Relaxed structures from a DFT study of a free-standing (111) film of 5 cation layers cut from rhombohedral (R3) HfO2; indexed on a 5.1 × 5.1 × 5.1 Å cell, with 1 × (OH⁻ added on the positive face and H⁺ added on the negative face) per 44 Å² cell, faces named by its polarization as cut

They can include metastable forms, forms that only their symmetry keeps from distorting, and reference structures, such as a clean host or a free molecule. Many lattices were held, and may come from another functional. Learned potentials proposed many of the starting structures, and made any amorphous part.

A film (2 H, 20 Hf and 41 O atoms), relaxed in r2SCAN+rVV10:
63
Lattice="7.1319 0 0 3.5659 6.1764 0 0 0 30.2" pbc="T T F"
H 8.038 3.686 7.007
O 7.233 3.935 7.462
O 6.955 0.077 8.577
O 2.276 2.825 8.737
O 3.47 0.32 8.762
O 5.021 3.006 8.853
Hf 1.577 1.085 9.342
Hf 5.245 1.053 9.322
Hf 6.893 4.211 9.357
Hf 3.468 4.264 9.422
O 5.245 5.288 9.99
O 7.083 2.209 10.129
O 8.757 4.994 10.154
O 4.661 1.119 11.219
O 1.928 1.222 11.429
O 3.823 3.845 11.404
O 6.81 4.24 11.656
O 6.851 0.164 12.123
Hf 5.164 5.399 12.184
Hf 7.165 2.232 12.297
Hf 8.602 5.384 12.253
Hf 3.489 2.18 12.534
O 8.855 3.382 12.879
O 3.383 0.085 13.206
O 5.417 2.54 13.296
O 4.585 4.977 14.069
O 7.749 1.678 14.3
O 9.063 5.383 14.426
O 3.319 2.178 14.641
Hf 8.792 3.367 15.136
O 6.92 4.251 15.124
Hf 3.728 0.151 15.328
Hf 5.134 3.309 15.258
Hf 7.157 0.087 15.434
O 5.44 1.311 15.854
O 3.44 4.185 16.175
O 1.941 0.31 16.26
O 8.235 2.858 17.021
O 7.873 5.748 17.28
O 5.599 3.314 17.397
O 6.991 0.092 17.594
O 3.449 2.123 17.965
Hf 5.338 1.282 18.11
Hf 1.688 1.187 18.214
Hf 3.813 4.225 18.269
Hf 7.264 4.163 18.384
O 5.541 5.39 18.872
O 7.122 2.066 19.148
O 9.178 4.391 19.25
O 4.764 0.701 19.937
O 4.472 3.492 20.085
O 2.145 1.244 20.382
O 7.093 4.119 20.541
Hf 5.509 5.335 21.076
O 3.614 6.109 21.147
Hf 7.506 2.131 21.164
Hf 8.85 5.278 21.174
Hf 3.913 2.148 21.439
O 2.011 3.269 21.935
O 7.186 6.151 22.107
O 5.802 1.889 22.152
O 4.693 4.144 22.599
H 5.329 3.73 23.193

A film (2 H, 20 Hf and 41 O atoms), relaxed in r2SCAN+rVV10:
63
Lattice="7.1319 0 0 3.5659 6.1764 0 0 0 29.9" pbc="T T F"
H 7.333 5.677 7.006
O 7.843 5.355 7.752
O 5.394 3.479 8.133
O 1.669 2.875 8.328
O 3.67 5.817 8.381
O 3.636 1.507 8.829
Hf 3.539 3.708 8.881
Hf 5.378 0.498 9.109
Hf 7.088 3.846 9.121
Hf 1.626 0.942 9.174
O 6.878 1.802 9.664
O 8.935 4.858 9.956
O 5.936 5.399 10.002
O 4.065 3.436 10.784
O 1.8 1.58 11.107
O 5.088 0.93 11.196
O 7.175 3.721 11.347
O 3.58 5.82 11.842
Hf 6.942 1.734 11.909
Hf 5.308 4.767 11.94
Hf 8.717 5.076 12.054
Hf 3.504 1.933 12.191
O 6.871 5.999 12.604
O 5.353 2.875 12.904
O 2.311 3.448 12.992
O 7.665 1.487 13.77
O 8.933 5.875 14.024
O 5.071 5.149 14.141
O 3.589 1.782 14.324
O 7.136 3.872 14.792
Hf 6.94 5.941 14.845
Hf 1.713 2.797 14.951
Hf 5.139 3.149 15.019
Hf 10.618 6.153 15.141
O 3.283 4.052 15.562
O 1.792 0.896 15.875
O 5.901 1.53 15.964
O 7.673 5.703 16.725
O 5.361 3.948 16.974
O 8.597 3.192 17.09
O 3.565 6.009 17.294
O 3.576 1.926 17.664
Hf 3.36 3.981 17.808
Hf 5.267 0.869 17.912
Hf 1.574 1.192 17.97
Hf 7.033 4.21 18.085
O 6.834 2.104 18.573
O 8.924 5.133 18.848
O 5.88 5.756 18.952
O 4.158 3.774 19.634
O 1.883 2.134 19.782
O 4.99 1.234 20.081
O 7.159 4.085 20.243
O 7.176 0.078 20.844
Hf 6.897 2.105 20.774
Hf 5.276 5.025 20.875
Hf 8.675 5.436 20.863
Hf 3.326 2.315 21.138
O 3.305 0.108 21.635
O 5.352 3.145 21.807
O 2.612 4.083 21.85
O 1.209 1.995 22.294
H 8.378 2.749 22.894

A film (2 H, 20 Hf and 41 O atoms), relaxed in r2SCAN+rVV10:
63
Lattice="7.1319 0 0 3.5659 6.1764 0 0 0 29.9" pbc="T T F"
H 2.919 2.342 7.004
O 7.986 2.836 7.156
O 7.567 5.919 7.359
O 6.824 0.07 7.633
O 5.239 3.251 7.564
O 3.115 2.196 7.946
Hf 5.107 1.201 8.15
Hf 7.066 4.221 8.271
Hf 1.198 1.285 8.38
Hf 3.69 4.339 8.443
O 5.333 5.484 8.899
O 6.785 2.122 9.304
O 8.944 4.493 9.263
O 4.494 0.899 10.017
O 4.121 3.775 10.338
O 1.873 1.332 10.431
O 6.854 4.255 10.612
O 6.883 0.131 11.082
Hf 5.246 5.458 11.137
Hf 8.656 5.361 11.188
Hf 7.231 2.263 11.342
Hf 3.544 2.161 11.467
O 8.973 3.4 11.876
O 3.422 0.099 12.161
O 5.449 2.407 12.263
O 4.647 4.94 13.007
O 7.823 1.666 13.286
O 9.113 5.386 13.39
O 3.379 2.163 13.604
O 6.979 4.223 14.042
Hf 8.877 3.375 14.093
Hf 5.197 3.28 14.229
Hf 3.793 0.14 14.277
Hf 0.085 0.059 14.383
O 5.506 1.292 14.827
O 3.506 4.167 15.138
O 2.002 0.293 15.201
O 8.29 2.851 15.968
O 7.932 5.729 16.227
O 5.659 3.283 16.375
O 7.057 0.069 16.555
O 3.528 2.108 16.983
Hf 1.715 1.21 17.113
Hf 5.401 1.238 17.084
Hf 3.866 4.202 17.254
Hf 7.363 4.155 17.377
O 5.629 5.385 17.778
O 7.138 2.073 18.121
O 9.241 4.328 18.178
O 4.873 0.68 18.962
O 2.138 1.233 19.183
O 4.457 3.682 19.21
O 7.161 4.16 19.564
Hf 5.561 5.459 19.863
Hf 7.466 2.138 20.159
Hf 3.874 2.023 20.281
O 3.704 6.17 20.301
Hf 8.896 5.216 20.443
O 2.068 3.095 20.841
O 3.488 0.078 21.046
O 5.702 2.212 21.114
O 9.217 5.279 22.364
H 9.002 6.048 22.896

A film (2 H, 20 Hf and 41 O atoms), relaxed in r2SCAN+rVV10:
63
Lattice="7.1319 0 0 3.5659 6.1764 0 0 0 29.9" pbc="T T F"
H 7.417 2.776 6.983
O 7.96 2.903 7.766
O 7.435 5.945 8.179
O 5.27 3.256 8.316
O 6.792 0.091 8.377
Hf 5.022 1.229 8.921
O 3.086 2.256 8.916
Hf 1.335 1.244 9.132
Hf 3.586 4.269 9.17
Hf 6.947 4.267 9.152
O 5.26 5.461 9.676
O 6.898 2.152 10
O 8.868 4.503 10.007
O 4.539 0.906 10.825
O 4.055 3.799 11.115
O 1.851 1.263 11.224
O 6.795 4.256 11.361
O 6.838 0.135 11.878
Hf 5.18 5.437 11.93
Hf 8.629 5.343 11.97
Hf 7.193 2.233 12.082
Hf 3.511 2.148 12.209
O 8.914 3.372 12.621
O 3.402 0.071 12.932
O 5.419 2.434 13.013
O 4.611 4.943 13.795
O 7.776 1.652 14.054
O 9.079 5.354 14.166
O 3.339 2.15 14.345
O 6.94 4.208 14.819
Hf 8.83 3.341 14.871
Hf 3.745 0.123 15.043
Hf 5.155 3.266 14.976
Hf 0.043 0.051 15.166
O 5.455 1.278 15.585
O 3.471 4.147 15.901
O 1.965 0.274 15.989
O 8.261 2.83 16.752
O 7.893 5.71 17.001
O 5.623 3.281 17.117
O 7.011 0.057 17.319
O 3.471 2.09 17.693
Hf 5.358 1.247 17.835
Hf 1.71 1.152 17.939
Hf 3.836 4.189 17.997
Hf 7.286 4.13 18.11
O 5.561 5.355 18.6
O 7.142 2.03 18.874
O 9.201 4.359 18.978
O 4.784 0.666 19.663
O 4.495 3.456 19.812
O 2.166 1.21 20.108
O 7.115 4.085 20.268
Hf 5.53 5.301 20.803
Hf 7.528 2.096 20.89
Hf 8.871 5.244 20.901
O 3.636 6.074 20.876
Hf 3.934 2.113 21.166
O 2.033 3.234 21.661
O 7.207 6.118 21.834
O 5.824 1.854 21.879
O 4.715 4.109 22.326
H 5.353 3.693 22.917

A film (2 H, 20 Hf and 41 O atoms), relaxed in r2SCAN+rVV10:
63
Lattice="7.1319 0 0 3.5659 6.1764 0 0 0 30.1" pbc="T T F"
H 8.128 5.022 6.981
O 7.752 5.424 7.769
O 5.382 3.449 8.177
O 8.793 2.917 8.316
O 3.641 5.819 8.381
O 3.619 1.527 8.92
Hf 3.541 3.716 8.922
Hf 5.371 0.515 9.135
Hf 1.626 0.953 9.173
Hf 7.078 3.864 9.153
O 6.888 1.806 9.678
O 8.934 4.879 10.002
O 5.914 5.409 10.009
O 4.062 3.459 10.827
O 1.798 1.594 11.117
O 5.097 0.952 11.227
O 7.164 3.738 11.363
Hf 6.949 1.748 11.933
O 3.58 5.835 11.88
Hf 5.306 4.782 11.973
Hf 8.718 5.093 12.085
Hf 3.501 1.948 12.212
O 6.871 6.015 12.624
O 5.353 2.891 12.933
O 2.3 3.457 13.016
O 7.662 1.501 13.799
O 8.93 5.889 14.057
O 5.07 5.166 14.168
O 3.585 1.796 14.348
O 7.135 3.888 14.814
Hf 6.939 5.956 14.874
Hf 1.71 2.81 14.978
Hf 5.139 3.162 15.044
Hf 10.617 6.168 15.17
O 3.282 4.066 15.59
O 1.79 0.911 15.906
O 5.898 1.546 15.994
O 7.672 5.717 16.755
O 5.362 3.971 16.994
O 8.589 3.208 17.115
O 3.562 6.025 17.325
O 3.573 1.94 17.686
Hf 3.356 3.995 17.829
Hf 5.264 0.88 17.942
Hf 1.572 1.213 18.002
Hf 7.024 4.229 18.115
O 6.828 2.12 18.605
O 8.925 5.141 18.879
O 5.882 5.784 18.986
O 4.202 3.775 19.63
O 1.883 2.179 19.807
O 4.986 1.238 20.111
O 7.149 4.105 20.274
Hf 6.893 2.122 20.794
O 7.166 0.099 20.86
Hf 5.25 5.022 20.899
Hf 8.67 5.44 20.895
Hf 3.335 2.324 21.166
O 3.294 0.116 21.687
O 5.349 3.134 21.839
O 2.697 4.124 21.826
O 1.244 2.052 22.276
H 1.149 1.604 23.119

A film (2 H, 20 Hf and 41 O atoms), relaxed in r2SCAN+rVV10:
63
Lattice="7.1319 0 0 3.5659 6.1764 0 0 0 29.7" pbc="T T F"
H 5.444 4.231 7.012
O 5.381 3.594 7.735
O 7.715 5.438 7.725
O 8.807 2.915 8.098
O 3.668 5.807 8.155
O 3.666 1.637 8.701
Hf 3.453 3.738 8.743
Hf 5.331 0.439 8.851
Hf 1.627 0.974 8.938
Hf 7.177 3.968 8.945
O 6.844 1.86 9.372
O 9.009 4.811 9.823
O 5.873 5.413 9.814
O 4.108 3.451 10.592
O 1.786 1.627 10.863
O 5.082 0.922 10.981
O 7.182 3.767 11.167
Hf 6.93 1.756 11.662
O 3.578 5.845 11.666
Hf 5.299 4.783 11.756
Hf 8.713 5.11 11.9
Hf 3.503 1.945 11.98
O 6.852 6.036 12.41
O 5.349 2.878 12.701
O 2.33 3.466 12.788
O 7.655 1.516 13.545
O 8.916 5.89 13.845
O 5.062 5.166 13.947
O 3.583 1.8 14.124
O 7.128 3.897 14.582
Hf 1.703 2.819 14.738
Hf 6.921 5.966 14.654
Hf 5.128 3.165 14.815
Hf 7.048 0.004 14.936
O 3.273 4.075 15.358
O 1.777 0.924 15.67
O 5.894 1.553 15.763
O 7.654 5.727 16.53
O 5.351 3.967 16.771
O 8.585 3.215 16.887
O 3.555 6.031 17.09
O 3.563 1.948 17.463
Hf 3.348 4.004 17.603
Hf 5.256 0.89 17.712
Hf 1.562 1.216 17.771
Hf 7.02 4.231 17.885
O 6.822 2.124 18.374
O 8.911 5.156 18.647
O 5.863 5.776 18.751
O 4.139 3.796 19.434
O 1.866 2.151 19.585
O 4.975 1.256 19.88
O 7.144 4.105 20.043
O 7.159 0.098 20.65
Hf 6.882 2.125 20.577
Hf 5.26 5.046 20.674
Hf 8.66 5.456 20.663
Hf 3.311 2.336 20.939
O 3.291 0.129 21.437
O 5.336 3.168 21.608
O 2.59 4.101 21.651
O 1.188 2.015 22.1
H 8.366 2.778 22.688
